Relaxed structures: P63/mmc Mg(10-11) on P42/mnm MgH2(110)

4 cells of Mg(10-11) on 4 of MgH2(110), with [1-210] along [1-10]; the film is strained by +1.3% and +0.5% in the plane and −0.7% along its normal. The learned potential PET-MAD placed the film on the substrate, for up to three pairs of terminations. DFT then relaxed up to 6 Å on each side of the interface, with the rest of the substrate held and the rest of the film rigid, and the same atoms of each slab alone.

The interface (H96Mg88), relaxed in r2SCAN+rVV10:
184
Lattice="0 6.3181 0 -11.9507 0 0 0 0 43.2" pbc="T T F"
H -11.939 6.309 6.661
H -8.951 6.309 6.661
H -5.964 6.309 6.661
H -2.976 6.309 6.661
Mg -10.447 6.31 7.757
Mg -7.459 6.31 7.757
Mg -4.472 6.31 7.757
Mg -1.484 6.31 7.757
H -10.453 1.965 7.892
H -7.466 1.965 7.892
H -4.478 1.965 7.892
H -1.49 1.965 7.892
H -10.454 4.335 7.871
H -7.466 4.335 7.871
H -4.478 4.335 7.871
H -1.491 4.335 7.871
Mg -11.946 3.152 8.119
Mg -8.959 3.152 8.119
Mg -5.971 3.152 8.119
Mg -2.983 3.152 8.119
H -8.962 6.309 9.175
H -5.975 6.309 9.175
H -2.987 6.309 9.175
H 0.001 6.309 9.175
H -11.949 3.158 9.961
H -8.962 3.158 9.961
H -5.974 3.158 9.961
H -2.986 3.158 9.961
Mg -11.949 6.312 11.09
Mg -8.961 6.312 11.09
Mg -5.973 6.312 11.09
Mg -2.986 6.312 11.09
H -10.456 1.239 11.158
H -7.468 1.239 11.158
H -4.481 1.239 11.158
H -1.493 1.239 11.158
Mg -10.457 3.153 11.197
Mg -7.469 3.153 11.197
Mg -4.482 3.153 11.197
Mg -1.494 3.153 11.197
H -10.456 5.068 11.164
H -7.469 5.068 11.164
H -4.481 5.068 11.164
H -1.493 5.068 11.164
H -8.963 3.159 12.374
H -5.975 3.159 12.374
H -2.988 3.159 12.374
H 0 3.159 12.374
H -8.963 0 13.066
H -5.975 0 13.066
H -2.988 0 13.066
H 0 0 13.066
Mg -10.457 0 14.299
Mg -7.469 0 14.299
Mg -4.481 0 14.299
Mg -1.494 0 14.299
H -10.457 1.926 14.299
H -7.469 1.926 14.299
H -4.481 1.926 14.299
H -1.494 1.926 14.299
Mg -8.963 3.159 14.299
Mg -5.975 3.159 14.299
Mg -2.988 3.159 14.299
Mg 0 3.159 14.299
H -10.457 4.392 14.299
H -7.469 4.392 14.299
H -4.481 4.392 14.299
H -1.494 4.392 14.299
H -8.963 0 15.533
H -5.975 0 15.533
H -2.988 0 15.533
H 0 0 15.533
H -8.963 3.159 16.225
H -5.975 3.159 16.225
H -2.988 3.159 16.225
H 0 3.159 16.225
Mg -8.963 0 17.458
Mg -5.975 0 17.458
Mg -2.988 0 17.458
Mg 0 0 17.458
H -10.457 1.233 17.458
H -7.469 1.233 17.458
H -4.481 1.233 17.458
H -1.494 1.233 17.458
Mg -10.457 3.159 17.458
Mg -7.469 3.159 17.458
Mg -4.481 3.159 17.458
Mg -1.494 3.159 17.458
H -10.457 5.085 17.458
H -7.469 5.085 17.458
H -4.481 5.085 17.458
H -1.494 5.085 17.458
H -8.963 3.159 18.692
H -5.975 3.159 18.692
H -2.988 3.159 18.692
H 0 3.159 18.692
H -8.963 0 19.384
H -5.975 0 19.384
H -2.988 0 19.384
H 0 0 19.384
Mg -10.458 0.005 20.613
Mg -7.468 0.003 20.628
Mg -4.482 0.005 20.623
Mg -1.496 0.007 20.628
H -10.457 1.929 20.605
H -7.467 1.928 20.623
H -4.483 1.93 20.618
H -1.498 1.931 20.617
Mg -8.965 3.163 20.612
Mg -5.974 3.164 20.621
Mg -2.991 3.167 20.615
Mg 0 3.164 20.613
H -10.456 4.399 20.61
H -7.47 4.397 20.619
H -4.485 4.399 20.608
H -1.494 4.401 20.617
H -8.973 0.009 21.847
H -11.942 0.015 21.858
H -5.97 0.009 21.874
H -2.997 0.009 21.86
H -11.943 3.171 22.535
H -8.972 3.16 22.54
H -3.005 3.184 22.543
H -5.967 3.168 22.556
H -1.532 1.267 23.73
H -7.514 5.083 23.744
H -1.465 5.118 23.736
Mg -8.962 0.025 23.768
Mg -0.004 0.065 23.781
H -10.443 1.24 23.76
H -7.458 1.232 23.751
Mg -10.451 3.169 23.782
Mg -7.483 3.155 23.771
Mg -4.474 3.186 23.806
Mg -1.504 3.197 23.755
H -10.454 5.101 23.833
H -4.471 5.113 23.781
Mg -5.984 6.29 23.81
Mg -2.977 6.317 23.794
H -4.471 1.252 23.864
H -0.009 3.069 24.991
H -5.994 3.267 25.048
H -8.966 3.041 25.059
H -2.977 3.352 25.062
Mg -6.144 4.267 26.739
Mg -0.161 2.389 26.779
Mg -6.166 0.962 26.879
Mg -0.205 5.664 26.927
Mg -8.917 2.59 27.017
Mg -2.927 4.054 26.979
Mg -2.94 0.852 27.175
Mg -8.932 5.781 27.189
Mg -4.787 2.554 29.128
Mg -10.791 0.968 29.207
Mg -10.769 4.096 29.157
Mg -4.805 5.682 29.201
Mg -1.632 2.543 29.512
Mg -7.591 4.126 29.515
Mg -7.603 1.003 29.604
Mg -1.637 5.673 29.634
Mg -3.518 0.966 31.603
Mg -9.493 2.546 31.603
Mg -3.518 4.125 31.603
Mg -9.493 5.705 31.603
Mg -0.318 0.966 32.003
Mg -6.293 2.546 32.003
Mg -0.318 4.125 32.003
Mg -6.293 5.705 32.003
Mg -8.161 0.967 33.99
Mg -2.186 2.546 33.99
Mg -8.161 4.125 33.99
Mg -2.186 5.705 33.99
Mg -4.965 0.969 34.418
Mg -10.94 2.548 34.418
Mg -4.965 4.128 34.418
Mg -10.94 5.707 34.418
Mg -0.868 0.967 36.432
Mg -6.843 2.547 36.432
Mg -0.868 4.126 36.432
Mg -6.843 5.706 36.432
Mg -9.58 0.968 36.781
Mg -3.605 2.548 36.781
Mg -9.58 4.127 36.781
Mg -3.605 5.707 36.781

The strained slab of P63/mmc Mg(10-11) alone (Mg40), relaxed in r2SCAN+rVV10:
40
Lattice="0 6.3181 0 -11.9507 0 0 0 0 23.04" pbc="T T F"
Mg -6.169 1.009 6.476
Mg -0.194 2.588 6.476
Mg -6.169 4.168 6.476
Mg -0.194 5.747 6.476
Mg -2.913 1.009 6.835
Mg -8.889 2.588 6.835
Mg -2.913 4.168 6.835
Mg -8.889 5.747 6.835
Mg -10.782 1.008 8.878
Mg -4.807 2.588 8.878
Mg -10.782 4.167 8.878
Mg -4.807 5.747 8.878
Mg -7.59 1.008 9.3
Mg -1.615 2.587 9.3
Mg -7.59 4.167 9.3
Mg -1.615 5.746 9.3
Mg -3.492 1.007 11.32
Mg -9.467 2.586 11.32
Mg -3.492 4.166 11.32
Mg -9.467 5.745 11.32
Mg -0.293 1.007 11.72
Mg -6.268 2.586 11.72
Mg -0.293 4.166 11.72
Mg -6.268 5.745 11.72
Mg -8.136 1.007 13.707
Mg -2.16 2.587 13.707
Mg -8.136 4.166 13.707
Mg -2.16 5.746 13.707
Mg -4.94 1.009 14.135
Mg -10.915 2.589 14.135
Mg -4.94 4.168 14.135
Mg -10.915 5.748 14.135
Mg -0.843 1.008 16.149
Mg -6.818 2.587 16.149
Mg -0.843 4.167 16.149
Mg -6.818 5.746 16.149
Mg -9.555 1.009 16.498
Mg -3.58 2.588 16.498
Mg -9.555 4.168 16.498
Mg -3.58 5.747 16.498
